Relaxed crystal structures

SrGeOS2 (P212121), relaxed in r2SCAN:
{"group": "P2_12_12_1", "cell": {"a": 5.021, "b": 8.198, "c": 10.501}, "sites": [["Sr", "4a", 0.9343, 0.5918, 0.1878], ["Ge", "4a", 0.4277, 0.3385, 0.0493], ["O", "4a", 0.0685, 0.3121, 0.0572], ["S", "4a", 0.515, 0.5731, 0.9696], ["S", "4a", 0.5473, 0.3023, 0.2437]]}

SrSiOS2 (P212121), relaxed in r2SCAN:
{"group": "P2_12_12_1", "cell": {"a": 4.674, "b": 8.245, "c": 10.888}, "sites": [["Sr", "4a", 0.9656, 0.6075, 0.1796], ["Si", "4a", 0.4295, 0.3411, 0.0476], ["O", "4a", 0.0848, 0.2983, 0.038], ["S", "4a", 0.4993, 0.5728, 0.9821], ["S", "4a", 0.5278, 0.3302, 0.2341]]}

SrSiOS2 (P21/c), relaxed in r2SCAN:
{"group": "P2_1/c", "cell": {"a": 7.983, "b": 4.833, "c": 13.651, "beta": 114.86}, "sites": [["Sr", "4e", 0.2468, 0.7901, 0.5036], ["Si", "4e", 0.1243, 0.1856, 0.2545], ["O", "4e", 0.0648, 0.8704, 0.2739], ["S", "4e", 0.339, 0.2954, 0.4011], ["S", "4e", 0.1756, 0.2083, 0.1168]]}

SrSiOS2 (P21), relaxed in r2SCAN:
{"group": "P2_1", "cell": {"a": 7.974, "b": 4.825, "c": 6.839, "beta": 114.14}, "sites": [["Sr", "2a", 0.2488, 0.755, 0.5139], ["Si", "2a", 0.1225, 0.1747, 0.0102], ["O", "2a", 0.0657, 0.8502, 0.0268], ["S", "2a", 0.3373, 0.2638, 0.3045], ["S", "2a", 0.1719, 0.2369, 0.7354]]}

SrSiOS2 (Cm), relaxed in r2SCAN:
{"group": "Cm", "cell": {"a": 8.34, "b": 14.08, "c": 6.813, "beta": 114.37}, "sites": [["Sr", "2a", 0.152, 0, 0.513], ["Sr", "4b", 0.1532, 0.337, 0.4515], ["Si", "2a", 0.7637, 0, -0.0639], ["Si", "4b", 0.0793, 0.1084, -0.0602], ["O", "2a", 0.1431, 0, 0.9006], ["O", "4b", 0.8769, 0.0934, 0.9198], ["S", "2a", 0.7468, 0, 0.2338], ["S", "4b", 0.2406, 0.1597, 0.2429], ["S", "2a", 0.535, 0, 0.6546], ["S", "4b", 0.0529, 0.1842, 0.6662]]}
